Relaxed structures: amorphous SiO2/HfO2 with an oxide layer of 75% Rb and 25% Ba

Each slab has the added oxide between SiO2 below and HfO2 above. Learned potentials melted, quenched and relaxed it. DFT then relaxed only its middle, for up to 12 steps.

A slab (Ba2Hf24O101Rb6Si24), relaxed in r2SCAN:
157
Lattice="10.5 0 0 0 10.5 0 0 0 30" pbc="T T F"
O 1.396 0.926 5.454
O 4.021 1.155 5.495
O 2.792 8.955 5.5
O 6.609 2.054 5.649
O 0.823 3.657 5.759
Si 2.76 0.124 5.914
O 9.337 1.757 5.901
O 4.731 3.863 6.024
O 4.261 6.503 5.951
Si 0.438 2.083 6.144
Si 5.057 2.26 6.182
O 1.676 6.366 6.348
Si 2.963 7.455 6.331
O 9.622 5.495 6.56
Si 7.914 2.068 6.654
Si 0.707 5.04 6.697
Si 5.08 5.308 6.749
O 6.716 5.609 6.761
Si 8.201 5.135 7.33
O 8.079 3.522 7.358
O 2.84 0.066 7.533
O 0.707 1.94 7.726
O 7.493 1.018 7.845
O 5.08 1.998 7.794
O 3.342 8.028 7.808
O 5.368 9.921 8.108
O 1.086 4.467 8.21
O 4.499 5.243 8.278
Si 3.788 9.513 8.301
Si 6.01 0.874 8.524
O 8.447 5.785 8.787
Si 0.792 3.009 8.929
O 8.945 8.29 9.504
O 9.828 3.045 9.651
Si 4.361 5.662 9.818
Si 9.116 6.72 9.923
O 3.322 9.54 9.86
O 8.968 0.492 9.975
O 2.885 6.303 9.984
O 5.966 1.161 10.102
O 1.824 2.476 10.065
O 0.595 9.599 10.164
O 0.19 6.503 10.319
O 5.577 6.654 10.3
Si 9.491 9.528 10.413
Si 9.285 1.921 10.686
O 4.48 4.343 10.751
Si 2.052 9.507 10.859
Si 1.678 6.558 11.023
O 8.194 6.395 11.218
O 7.926 2.411 11.381
Si 6.536 1.576 11.57
Si 1.576 1.854 11.573
Si 6.618 6.635 11.569
O 1.972 8.068 11.651
O 2.205 0.351 11.777
O 10.461 1.702 11.786
O 8.971 9.26 11.935
O 1.711 5.437 12.164
Si 5.064 4.178 12.261
O 6.562 8.075 12.298
O 6.758 0.214 12.392
O 5.584 2.636 12.359
O 6.214 5.334 12.474
O 2.168 2.833 12.668
Si 7.545 9.321 12.829
Si 2.288 4.353 13.309
O 3.933 4.526 13.352
Rb 9.978 6.357 13.974
O 7.811 9.229 14.36
O 1.535 4.595 14.635
Rb 4.653 8.873 15.356
Rb 10.26 9.916 15.382
O 10.339 6.666 16.537
Rb 10.361 3.956 16.797
Rb 7.279 0.421 17.147
Ba 3.442 5.553 17.236
O 1.586 8.64 17.344
Rb 2.716 1.005 17.379
Ba 7.362 6.416 17.369
Si 0.188 7.819 17.602
O 5.723 8.445 17.573
O 2.139 3.585 17.731
O 5.63 4.343 17.684
O 9.326 8.769 17.681
O 0.36 7.385 19.2
O 0.178 2.215 19.406
O 3.941 2.283 19.387
O 7.405 2.328 19.365
O 3.737 7.476 19.358
O 3.783 10.033 19.426
O 0.235 4.718 19.54
O 7.6 4.889 19.484
O 7.375 7.545 19.502
O 7.335 10.043 19.524
Hf 5.591 3.587 19.564
O 3.735 4.804 19.597
Hf 5.525 8.688 19.588
O 0.363 9.941 19.61
Hf 2.059 3.474 19.714
Hf 2.12 8.766 19.781
Hf 9.024 8.819 19.833
Hf 9.078 3.432 20.012
Hf 0.337 0.879 21.026
Hf 3.91 0.917 20.987
Hf 7.269 0.924 21.032
Hf 0.338 6.088 21.026
Hf 3.806 6.181 21.035
Hf 7.341 6.164 21.046
O 2.09 1.969 21.128
O 5.547 7.283 21.132
O 5.62 2.064 21.205
O 2.009 7.305 21.194
O 9.171 7.295 21.201
O 9.054 2.022 21.402
O 5.651 4.775 21.354
O 5.559 10.013 21.408
O 2.03 4.762 21.472
O 2.137 9.974 21.463
O 9.065 10.022 21.479
O 9.093 4.766 21.55
O 0.332 0.653 23.142
O 3.842 0.653 23.144
O 7.332 0.654 23.145
O 0.336 5.905 23.142
O 3.84 5.902 23.143
O 7.334 5.904 23.143
O 0.336 3.374 23.331
O 3.838 3.373 23.333
O 7.34 3.374 23.335
O 0.332 8.625 23.346
O 3.836 8.624 23.343
O 7.33 8.623 23.344
Hf 2.088 4.488 23.62
Hf 5.588 4.49 23.62
Hf 9.088 4.488 23.622
Hf 2.084 9.736 23.627
Hf 5.584 9.74 23.632
Hf 9.081 9.737 23.629
Hf 0.334 1.901 24.726
Hf 3.836 1.901 24.727
Hf 7.336 1.902 24.729
Hf 0.333 7.147 24.732
Hf 3.834 7.148 24.732
Hf 7.331 7.148 24.733
O 2.084 0.602 25.099
O 5.585 0.605 25.108
O 9.081 0.602 25.101
O 2.085 3.044 25.145
O 5.587 3.048 25.146
O 2.084 5.848 25.098
O 5.585 5.851 25.102
O 9.085 5.851 25.1
O 9.089 3.046 25.151
O 2.084 8.291 25.154
O 5.581 8.295 25.161
O 9.08 8.292 25.156

A slab (Ba2Hf24O101Rb6Si24), relaxed in r2SCAN:
157
Lattice="10.5 0 0 0 10.5 0 0 0 30" pbc="T T F"
O 1.267 0.123 5.49
O 0.49 7.967 5.595
O 6.557 0.323 5.685
O 2.345 2.781 5.662
O 9.202 10.196 5.731
O 3.813 0.568 5.802
O 9.549 5.747 5.983
Si 2.338 1.19 6.12
O 1.743 5.409 6.147
O 5.148 8.707 6.091
Si 0.176 9.542 6.062
O 7.135 4.186 6.308
Si 5.132 10.328 6.347
O 4.388 4.452 6.375
Si 0.481 6.482 6.38
O 7.004 6.656 6.404
Si 2.765 4.144 6.517
Si 7.849 10.387 6.615
Si 8.097 5.47 6.684
Si 6.256 7.944 7.022
Si 5.749 4.013 7.199
O 7.51 8.94 7.286
O 1.971 1.234 7.703
O 0.181 9.492 7.677
O 5.652 2.505 7.753
O 7.8 0.941 7.877
O 5.297 0.058 7.973
O 0.517 6.892 7.954
O 2.685 3.723 8.088
O 8.501 5.274 8.259
O 5.387 7.601 8.353
Si 6.307 1.23 8.524
O 5.978 4.854 8.589
Si 0.326 8.301 8.745
Si 2.272 2.344 8.833
Si 7.249 5.33 9.424
O 3.55 1.894 9.741
O 1.685 7.954 9.667
O 9.571 8.431 9.715
O 1.029 2.637 9.794
O 3.862 6.369 9.974
Si 5.161 7.373 9.955
O 6.682 1.6 10.066
Rb 9.478 0.949 10.208
O 6.625 6.606 10.281
O 1.559 5.115 10.357
Si 2.31 6.587 10.39
O 7.503 4.133 10.462
O 4.721 8.597 10.964
Si 1.292 3.673 11.062
Si 6.801 2.853 11.17
Si 3.859 2.066 11.343
Si 9.351 8.52 11.368
O 5.239 2.932 11.642
O 8.276 9.585 11.7
O 2.594 3.016 11.848
O 10.428 3.519 11.88
O 9.242 6.976 11.91
O 0.364 8.996 11.909
O 3.999 0.58 11.952
O 2.232 6.892 11.957
O 7.888 2.708 12.378
Si 4.241 9.462 12.387
Si 1.46 8.096 12.706
O 2.703 9.1 13.002
Si 9.293 3.423 13.082
Si 9.498 6.648 13.501
O 5.27 9.235 13.527
O 9.215 5.003 13.59
O 0.574 7.247 13.82
Rb 6.072 6.446 14.023
Rb 7.557 10.477 14.083
O 9.645 2.468 14.265
O 8.573 7.403 14.52
Rb 1.111 0.788 15.182
O 4.865 4.709 15.905
Rb 3.36 7.125 16.311
Rb 3.959 2.09 16.523
Ba 9.649 4.021 16.585
Ba 9.9 8.031 16.727
O 1.182 2.657 17.11
Si 5.925 4.563 17.063
O 6.986 5.825 17.131
O 0.83 6.084 17.146
O 1.603 9.353 17.105
O 6.636 3.072 17.159
O 5.3 4.685 18.657
O 2.767 0.992 18.838
O 8.133 8.023 18.812
O 0.169 0.829 18.913
O 5.504 0.804 18.943
O 8.007 0.792 18.85
O 2.628 4.332 18.885
O 5.558 7.979 18.935
Hf 1.46 2.606 19.042
O 0.013 4.284 19.011
Hf 1.285 5.895 19.049
Hf 1.505 9.817 18.978
O 7.821 4.357 19.146
O 0.492 7.907 19.116
Hf 6.866 2.492 19.177
Hf 6.899 6.255 19.184
Hf 6.856 9.656 19.395
O 3.051 6.424 20.092
O 3.11 9.466 20.248
Hf 4.086 4.414 20.335
Hf 4.099 0.927 20.395
Hf 9.441 0.866 20.499
Hf 4.307 7.886 20.522
Hf 9.518 7.927 20.508
Hf 9.274 4.337 20.572
O 8.235 2.518 20.728
O 3.051 2.668 20.666
O 5.532 2.748 20.741
O 8.3 6.251 20.665
O 8.264 9.621 20.809
O 0.263 2.589 20.918
O 0.282 6.069 20.923
O 5.557 6.106 20.883
O 0.313 9.684 20.943
O 5.574 9.666 20.977
O 4.403 0.896 22.593
O 9.657 0.89 22.588
O 4.4 4.39 22.579
O 9.648 4.394 22.592
O 4.403 7.886 22.587
O 9.65 7.885 22.594
O 1.681 0.889 22.787
O 6.929 0.893 22.782
O 1.674 4.39 22.78
O 6.927 4.393 22.791
O 1.678 7.888 22.782
O 6.928 7.894 22.795
Hf 0.564 2.639 23.071
Hf 5.813 2.643 23.072
Hf 0.56 6.14 23.076
Hf 5.815 6.142 23.072
Hf 0.565 9.639 23.073
Hf 5.816 9.643 23.077
Hf 3.149 0.89 24.176
Hf 8.4 0.892 24.171
Hf 3.151 4.389 24.163
Hf 8.398 4.391 24.179
Hf 3.149 7.887 24.169
Hf 8.401 7.891 24.181
O 4.443 2.646 24.544
O 9.693 2.643 24.544
O 4.442 6.136 24.54
O 4.442 9.639 24.545
O 9.694 9.642 24.544
O 2.002 2.641 24.597
O 7.251 2.64 24.601
O 2.002 6.139 24.596
O 7.25 6.143 24.606
O 9.692 6.142 24.554
O 2.003 9.638 24.6
O 7.254 9.648 24.605

A slab (Ba2Hf24O101Rb6Si24), relaxed in r2SCAN:
157
Lattice="10.5 0 0 0 10.5 0 0 0 30" pbc="T T F"
O 7.506 3.908 5.355
O 5.923 6.235 5.545
O 10.264 2.8 5.632
Si 8.931 3.667 6.141
Si 6.281 4.722 6.116
O 4.933 3.802 6.188
O 3.517 6.931 6.173
O 5.306 8.948 6.186
O 1.143 0.468 6.262
O 2.437 2.69 6.269
Si 5.055 7.336 6.41
O 4.754 1.205 6.48
Si 0.943 2.064 6.548
O 9.44 5.187 6.451
O 1.452 8.335 6.668
Si 3.985 2.627 6.817
O 1.377 5.684 6.993
Si 4.836 10.209 7.145
Si 2.263 7.018 7.177
Si 1.723 9.815 7.247
O 8.547 2.899 7.524
O 6.855 5.044 7.605
O 3.308 9.922 7.572
Si 10.419 5.594 7.672
O 5.298 7.05 7.997
O 0.447 2.175 8.117
O 3.798 2.827 8.421
O 10.167 6.987 8.448
O 5.816 10.239 8.451
Si 6.586 6.3 8.589
Si 9.658 3 8.702
O 7.691 7.498 8.655
O 1.031 9.946 8.669
O 2.628 7.058 8.757
O 10.247 4.505 8.854
Si 9.062 7.416 9.542
Si 5.995 0.26 10.017
O 5.537 1.792 10.014
Si 4.148 2.591 9.972
O 6.134 5.757 10.018
Si 0.602 9.524 10.137
O 9.213 2.614 10.191
O 9.646 8.786 10.166
Si 2.763 7.38 10.301
O 4.343 7.71 10.385
O 2.873 1.824 10.57
O 8.844 6.245 10.645
O 7.459 0.194 10.716
O 1.742 8.549 10.732
O 4.512 3.905 10.844
O 0.625 0.344 11.04
O 4.984 10.022 11.086
Si 5.603 4.993 11.323
O 2.52 6.285 11.485
Si 4.997 8.499 11.612
Si 1.776 1.346 11.668
Si 9.713 2.773 11.735
O 0.82 2.675 11.971
O 7.033 4.639 12.017
Si 8.425 5.501 12.028
O 6.483 8.04 12.002
Si 7.812 0.396 12.345
O 9.465 4.282 12.354
O 8.989 1.566 12.534
O 4.843 5.757 12.533
Si 3.43 6.535 12.842
O 8.494 9.447 12.844
O 3.952 8.15 12.855
O 2.399 0.777 12.978
O 8.42 6.702 13.134
O 6.597 0.786 13.256
Si 7.547 8.146 13.274
O 2.762 6.112 14.195
Rb 0.458 9.887 14.233
Ba 4.483 0.034 14.31
Ba 1.746 3.729 14.626
O 6.931 8.251 14.707
Rb 5.67 5.636 15.417
O 3.046 1.848 15.465
Rb 9.586 6.719 15.959
Rb 8.729 2.519 16.262
Rb 2.833 7.569 16.622
O 0.453 4.193 16.727
O 7.726 4.897 16.767
O 0.596 9.12 16.856
O 4.256 10.12 16.924
O 4.551 3.62 17.153
Rb 7.496 9.758 17.196
Hf 3.625 1.804 17.266
O 9.751 0.96 18.374
O 2.404 3 18.428
O 5.361 1.265 18.469
O 5.681 6.064 18.505
Hf 0.586 4.416 18.644
Hf 7.692 4.996 18.632
O 9.624 6.018 18.602
Hf 0.405 9.827 18.61
O 2.446 0.433 18.687
O 2.405 5.603 18.68
Hf 4.245 4.471 18.907
Hf 4.398 9.917 18.915
O 9.04 3.521 19.035
O 9.161 8.852 19.133
O 3.75 8.09 19.444
O 6.127 9.007 19.421
O 6.282 3.753 19.479
O 0.99 8.278 19.886
Hf 9.489 1.858 20.119
Hf 5.725 7.235 20.12
Hf 2.304 1.867 20.206
Hf 9.595 7.278 20.155
Hf 5.817 2.004 20.262
O 0.692 3.095 20.261
Hf 2.349 6.889 20.255
O 4.001 3.103 20.391
O 7.636 6.369 20.448
O 7.63 1.119 20.643
O 4.179 0.545 20.71
O 0.611 0.581 20.692
O 0.62 5.84 20.716
O 4.175 5.884 20.722
O 2.383 7.115 22.339
O 5.88 7.119 22.338
O 9.387 7.115 22.342
O 2.384 1.867 22.355
O 5.885 1.871 22.355
O 9.385 1.866 22.356
O 2.384 4.585 22.539
O 5.886 4.59 22.542
O 9.388 4.585 22.537
O 2.383 9.84 22.546
O 5.885 9.844 22.549
O 9.383 9.84 22.546
Hf 0.634 0.454 22.837
Hf 4.134 0.454 22.837
Hf 7.635 0.455 22.839
Hf 0.636 5.702 22.821
Hf 4.134 5.701 22.82
Hf 7.637 5.702 22.818
Hf 2.385 3.117 23.937
Hf 5.886 3.119 23.936
Hf 9.387 3.12 23.936
Hf 2.383 8.361 23.928
Hf 5.883 8.362 23.928
Hf 9.384 8.363 23.929
O 0.637 1.82 24.313
O 4.135 1.82 24.312
O 7.635 1.822 24.314
O 0.637 7.066 24.297
O 4.133 7.065 24.296
O 7.632 7.067 24.292
O 0.634 4.264 24.355
O 4.133 4.263 24.353
O 7.638 4.264 24.352
O 0.632 9.508 24.359
O 4.132 9.506 24.357
O 7.635 9.508 24.361

A slab (Ba2Hf24O101Rb6Si24), relaxed in r2SCAN:
157
Lattice="10.5 0 0 0 10.5 0 0 0 30" pbc="T T F"
O 0.204 5.249 5.461
O 2.096 7.242 5.594
O 9.776 2.42 5.716
O 10 7.893 5.817
O 7.37 8.236 5.799
O 7.091 1.838 5.862
O 4.869 7.239 5.93
O 8.949 10.359 5.925
Si 0.604 6.722 6.082
Si 8.625 1.405 6.348
Si 10.411 3.842 6.298
Si 3.409 7.758 6.439
Si 8.78 8.806 6.398
O 4.255 3.054 6.466
O 3.461 9.398 6.464
Si 5.748 2.313 6.749
Si 6.324 7.329 6.652
O 7.015 5.874 6.841
O 1.421 3.504 6.881
O 9.135 4.276 7.211
O 5.224 0.851 7.27
Si 2.862 2.906 7.388
Si 3.783 0.12 7.495
O 2.651 1.291 7.457
O 6.499 3.457 7.621
Si 7.624 4.631 7.665
O 0.657 6.54 7.699
O 3.221 7.095 7.917
O 8.755 1.414 7.991
O 8.639 8.682 8.047
O 6.136 8.044 8.116
Si 1.826 6.92 8.741
O 3.176 3.6 8.846
Si 7.291 8.768 9.006
O 3.758 9.966 8.956
O 7.843 4.937 9.229
O 7.026 10.352 9.254
Si 8.16 1.011 9.409
O 1.655 8.335 9.54
O 1.879 5.722 9.772
O 7.477 2.328 9.98
Si 2.486 4.275 10.168
Si 2.917 9.235 10.165
O 9.34 0.559 10.406
Si 7.452 3.868 10.44
O 7.54 8.05 10.413
O 1.274 3.543 10.941
O 5.934 3.988 10.86
Rb 9.879 6.329 10.865
O 3.914 8.227 10.906
O 2.347 10.333 11.195
O 3.567 4.493 11.289
O 8.452 4.087 11.699
O 5.426 6.294 11.826
Si 9.197 0.42 12.027
Si 5 4.738 11.959
Si 7.474 8.306 12.065
Si 4.618 7.657 12.284
O 8.258 9.685 12.352
Rb 5.328 1.298 12.458
O 5.932 8.664 12.501
O 0.16 0.222 12.635
Si 1.411 3.347 12.614
Si 1.809 0.354 12.676
O 8.313 1.636 12.654
O 2.257 1.94 12.736
O 8.235 7.144 12.799
Si 8.826 3.149 13.042
O 10.413 2.938 13.063
O 5.164 4.125 13.401
O 1.846 4.568 13.504
O 3.706 7.403 13.513
O 2.302 10.106 13.955
Rb 1.22 7.498 14.315
O 8.296 3.689 14.406
Ba 6.934 5.808 14.455
Ba 3.5 4.797 15.474
Rb 0.416 0.979 15.778
Rb 4.204 9.598 15.813
O 5.332 7.164 15.966
Rb 10.25 4.556 16.329
O 2.313 2.803 16.87
O 1.957 6.18 16.867
O 7.593 6.397 17.019
Si 6.405 7.555 17.062
O 6.906 9.111 17.099
O 8.683 0.981 18.634
O 5.878 7.326 18.621
O 3.408 0.647 18.692
O 0.878 0.761 18.693
Hf 2.138 2.43 18.725
O 8.777 4.235 18.702
O 3.323 8.049 18.732
O 6.184 0.989 18.809
O 6.202 4.263 18.812
Hf 1.999 6.377 18.766
O 0.75 8.04 18.81
O 1.177 4.363 18.881
O 8.391 7.886 19.03
Hf 7.51 9.783 18.964
Hf 7.554 5.96 19.076
Hf 7.511 2.614 19.232
Hf 2.184 9.623 19.296
O 3.752 2.781 19.969
O 3.684 5.885 19.956
Hf 4.777 0.854 20.217
Hf 4.74 7.796 20.238
Hf 10.063 0.904 20.297
Hf 10.214 4.342 20.297
Hf 4.922 4.37 20.353
Hf 9.928 7.876 20.351
O 8.965 6.002 20.536
O 6.139 9.496 20.506
O 8.912 9.741 20.524
O 8.909 2.607 20.649
O 0.955 2.535 20.715
O 0.927 6.181 20.723
O 3.651 9.596 20.696
O 6.181 2.579 20.817
O 6.186 6.108 20.782
O 0.904 9.662 20.831
O 5.031 0.848 22.424
O 10.282 0.849 22.423
O 5.031 4.349 22.426
O 10.282 4.348 22.421
O 5.031 7.847 22.422
O 10.28 7.854 22.422
O 7.56 0.846 22.623
O 2.31 0.853 22.617
O 7.558 4.345 22.619
O 2.31 4.351 22.619
O 7.559 7.849 22.621
O 2.309 7.854 22.615
Hf 1.196 2.602 22.906
Hf 6.444 2.595 22.909
Hf 1.195 6.103 22.903
Hf 6.445 6.097 22.908
Hf 1.192 9.603 22.904
Hf 6.445 9.598 22.909
Hf 3.779 0.849 24.009
Hf 9.032 0.847 24.011
Hf 9.032 4.347 24.006
Hf 3.781 4.35 24.011
Hf 3.779 7.851 24.006
Hf 9.031 7.85 24.009
O 2.634 2.602 24.435
O 5.076 2.598 24.383
O 7.885 2.598 24.436
O 10.327 2.601 24.379
O 2.635 6.103 24.43
O 5.077 6.102 24.382
O 7.887 6.097 24.431
O 10.328 6.102 24.376
O 2.628 9.602 24.434
O 5.07 9.598 24.377
O 7.88 9.599 24.442
O 10.323 9.603 24.378

A slab (Ba2Hf24O101Rb6Si24), relaxed in r2SCAN:
157
Lattice="10.5 0 0 0 10.5 0 0 0 29" pbc="T T F"
O 7.592 0.254 5.015
O 5.003 0.852 5.005
O 8.409 8.034 5.02
O 10.147 10.115 5.241
O 2.281 0.068 5.291
O 7.334 5.437 5.392
O 4.732 4.597 5.455
Si 8.635 9.6 5.542
O 6.743 2.852 5.56
Si 6.46 1.243 5.675
O 2.041 4.934 5.728
Si 3.574 0.929 5.803
O 3.147 2.494 5.758
O 9.927 5.965 5.825
Si 8.407 6.592 5.85
Si 6.264 4.363 6.01
Si 3.355 4.049 6.143
Si 0.918 10.482 6.189
Si 0.693 5.272 6.596
O 0.814 1.424 6.912
O 8.428 9.501 7.152
O 3.861 0.274 7.279
O 6.341 0.931 7.268
O 0.218 3.897 7.261
O 7.872 6.981 7.343
O 0.94 9.397 7.393
O 5.873 8.886 7.458
O 6.105 4.55 7.642
O 3.555 4.084 7.769
O 1.153 6.205 7.824
Si 7.405 8.448 7.847
Si 5.293 10.36 7.92
Si 0.314 2.493 8.002
O 9.287 2.164 8.395
Si 4.897 4.13 8.682
Si 0.52 9.456 9
O 1.245 2.566 9.348
O 5.326 2.689 9.318
O 9.653 10.278 9.291
Si 1.171 6.607 9.364
O 7.535 8.594 9.434
O 0.292 7.948 9.493
O 5.066 10.32 9.497
Si 9.04 1.213 9.703
O 4.557 5.017 9.952
O 2.643 6.796 10.024
O 1.653 10.059 9.996
O 0.294 5.479 10.107
O 5.311 7.429 10.07
O 7.497 1.347 10.151
Si 6.187 2.211 10.598
Si 4.147 6.43 10.649
Si 6.676 8.048 10.677
Si 0.926 2.33 10.93
O 9.965 1.638 10.986
Si 4.982 10.247 11.101
O 8.849 4.053 11.311
Si 10.222 4.856 11.451
O 7.691 7.123 11.482
O 5.287 1.26 11.578
O 6.445 3.474 11.554
Si 2.004 10.242 11.6
O 2.018 1.424 11.707
O 6.17 9.274 11.651
O 3.585 9.773 11.72
O 0.876 3.725 11.815
O 4.178 6.358 12.215
Si 7.738 3.775 12.505
O 9.916 6.039 12.537
O 1.172 9.577 12.755
Rb 3.809 3.645 12.912
Si 8.363 6.612 12.864
O 7.496 5.25 13.181
Rb 1.94 6.835 13.303
O 8.027 2.687 13.598
O 8.348 7.649 14.043
Rb 0.439 2.051 14.382
Rb 5.382 8.318 14.363
O 2.105 4.537 14.963
Ba 10.467 8.763 15.221
Ba 7.43 1.022 15.527
Rb 7.648 5.461 15.813
O 5.141 0.222 16.184
O 10.02 3.666 16.301
O 9.642 0.175 16.364
Hf 1.091 4.944 16.526
O 10.431 6.524 16.486
Rb 4.377 3.307 17.013
O 5.754 5.486 17.812
O 2.815 5.572 17.761
O 3.005 1.198 17.882
O 7.991 1.815 17.911
O 5.69 8.445 17.902
O 3.141 8.547 17.91
Hf 4.395 10.203 17.902
O 0.386 8.719 17.985
O 8.401 8.601 18.059
Hf 9.428 3.296 18.186
O 8.484 5.214 18.219
Hf 4.501 6.902 18.399
Hf 9.673 7 18.437
Hf 9.728 10.393 18.371
O 0.204 1.802 18.579
O 0.548 4.484 18.564
O 5.879 0.096 19.272
Hf 1.989 1.446 19.549
O 5.902 3.373 19.515
Hf 6.92 5.152 19.538
Hf 1.827 8.646 19.524
Hf 7.003 8.668 19.528
Hf 2.024 5.198 19.63
Hf 6.978 1.753 19.676
O 0.696 6.871 19.721
O 0.702 10.3 19.843
O 5.853 6.911 19.934
O 2.81 3.349 19.995
O 3.219 10.272 20.041
O 8.364 10.4 20.001
O 8.459 3.343 20.075
O 3.226 6.888 20.051
O 8.379 6.983 20.062
O 1.988 1.627 21.704
O 7.236 1.631 21.715
O 1.985 5.131 21.708
O 7.232 5.133 21.721
O 1.983 8.622 21.704
O 7.231 8.626 21.717
O 4.516 1.627 21.905
O 9.764 1.629 21.909
O 4.515 5.127 21.902
O 9.761 5.128 21.909
O 4.512 8.624 21.91
O 9.759 8.624 21.913
Hf 3.401 3.376 22.186
Hf 8.649 3.377 22.201
Hf 3.398 6.875 22.189
Hf 8.645 6.876 22.203
Hf 3.403 10.375 22.187
Hf 8.651 10.376 22.198
Hf 0.741 1.625 23.292
Hf 5.986 1.625 23.299
Hf 0.736 5.125 23.294
Hf 5.98 5.126 23.302
Hf 0.739 8.622 23.294
Hf 5.985 8.624 23.302
O 2.034 3.372 23.661
O 4.838 3.378 23.718
O 7.281 3.373 23.676
O 10.093 3.378 23.723
O 2.034 6.878 23.668
O 4.838 6.872 23.721
O 7.281 6.88 23.681
O 10.092 6.873 23.725
O 2.034 10.373 23.658
O 4.839 10.377 23.721
O 7.281 10.378 23.67
O 10.094 10.376 23.721

A slab (Ba2Hf24O101Rb6Si24), relaxed in r2SCAN:
157
Lattice="10.5 0 0 0 10.5 0 0 0 30" pbc="T T F"
O 1.678 7.81 5.405
O 2.26 10.498 5.638
O 1.025 2.388 5.848
O 1.518 5.007 5.903
O 9.948 6.637 5.87
O 4.038 8.484 6.057
O 7.526 5.428 6.176
Si 1.042 6.544 6.187
Si 2.509 8.99 6.163
Si 2.102 1.363 6.513
O 3.497 2.172 6.503
O 5.216 6.1 6.538
O 5.747 3.474 6.578
Si 0.705 3.779 6.623
O 9.637 4.157 6.596
O 5.687 0.768 6.663
Si 9.001 5.64 6.725
Si 6.244 4.941 7.024
Si 4.978 2.168 7.118
Si 4.938 7.596 7.066
O 6.199 8.6 7.338
O 2.074 9.091 7.716
O 1.365 6.654 7.786
Si 6.011 10.142 7.804
O 1.629 1.094 8.062
O 0.963 3.523 8.225
O 8.922 6.267 8.217
O 4.189 7.248 8.434
O 7.383 0.137 8.472
O 9.574 1.588 8.521
O 6.573 4.87 8.631
Si 1.471 7.997 8.711
O 4.911 2.234 8.761
O 4.709 10.22 8.83
Si 0.591 2.062 8.865
O 10.448 8.305 9.138
Si 8.236 1.189 9.34
O 7.504 2.58 9.544
Si 9.463 7.065 9.499
Si 4.602 1.023 9.791
Si 6.931 4.008 9.947
Si 3.913 7.298 10.029
O 2.345 7.79 10.055
O 10.291 5.995 10.447
O 8.281 7.689 10.449
O 0.62 2.163 10.481
O 8.589 0.426 10.706
O 3.265 1.33 10.672
O 4.126 5.872 10.705
O 8.092 4.697 10.85
O 5.751 0.803 10.908
O 5.69 3.82 10.885
O 4.811 8.327 10.898
Si 9.425 5.205 11.568
Si 4.695 4.743 11.749
O 3.362 3.8 11.817
Si 3.224 2.237 12.035
Si 0.326 2.397 12.042
Si 8.15 7.78 12.068
Si 8.591 0.334 12.301
O 10.234 3.94 12.255
Si 5.655 0.685 12.513
Si 5.053 8.201 12.523
O 9.008 6.44 12.623
O 6.66 7.699 12.636
O 8.81 9.217 12.626
O 9.819 1.318 12.735
O 1.76 2.083 12.779
O 7.215 0.908 12.981
O 4.466 1.728 12.989
O 5.166 9.764 13.043
O 5.302 5.006 13.128
O 3.959 7.501 13.387
Rb 1.228 7.435 13.733
Rb 7.456 5.904 15.052
Ba 3.509 4.75 15.21
Rb 2.759 0.508 15.394
Ba 6.768 2.548 15.658
Rb 0.002 3.425 15.781
O 1.454 5.964 16.03
Rb 8.903 8.959 15.973
Rb 5.116 8.601 16.056
O 5.109 0.966 16.16
O 8.715 1.184 16.167
O 5.322 5.854 16.199
O 3.193 2.021 17.92
O 3.383 4.733 17.902
O 3.432 7.246 17.883
O 7.064 7.277 17.868
O 10.196 7.315 17.884
O 6.926 10.012 17.944
O 6.856 2.012 18.017
O 0.078 2.068 18.008
O 7.06 4.704 17.98
O 10.263 4.786 18.02
Hf 1.596 6.112 18.045
O 3.304 10.002 17.978
O 10.486 10.054 17.97
Hf 5.09 0.839 18.208
Hf 8.691 0.904 18.173
Hf 5.145 6.011 18.199
Hf 8.647 6.094 18.523
Hf 1.633 0.85 18.576
Hf 6.875 3.4 19.54
Hf 3.353 3.452 19.493
Hf 3.405 8.603 19.473
Hf 6.913 8.71 19.489
Hf 10.371 8.675 19.499
Hf 10.424 3.454 19.558
O 5.197 7.544 19.62
O 1.606 7.56 19.569
O 5.065 2.303 19.659
O 8.675 2.333 19.663
O 1.633 4.826 19.872
O 5.154 4.796 19.915
O 8.635 7.54 19.919
O 5.144 10.052 19.912
O 8.668 10.073 19.908
O 1.659 2.276 19.978
O 1.639 10.009 20.042
O 8.643 4.797 20.064
O 3.395 3.656 21.646
O 6.897 3.656 21.647
O 10.397 3.657 21.649
O 3.397 8.906 21.635
O 6.894 8.908 21.636
O 10.397 8.911 21.634
O 3.396 0.932 21.83
O 6.896 0.933 21.833
O 10.396 0.937 21.831
O 3.397 6.18 21.841
O 6.897 6.18 21.839
O 10.397 6.183 21.829
Hf 1.645 5.066 22.13
Hf 5.146 5.066 22.131
Hf 8.647 5.065 22.131
Hf 1.645 10.318 22.117
Hf 5.145 10.316 22.115
Hf 8.646 10.319 22.116
Hf 3.396 2.398 23.225
Hf 6.896 2.398 23.227
Hf 10.396 2.399 23.229
Hf 3.397 7.654 23.222
Hf 6.897 7.655 23.222
Hf 10.397 7.653 23.216
O 1.646 1.249 23.648
O 5.144 1.249 23.646
O 8.646 1.249 23.65
O 1.647 3.692 23.602
O 5.145 3.691 23.6
O 8.645 3.691 23.604
O 1.645 8.944 23.588
O 5.144 8.945 23.589
O 8.643 8.944 23.585
O 1.642 6.504 23.651
O 5.147 6.505 23.654
O 8.65 6.505 23.651
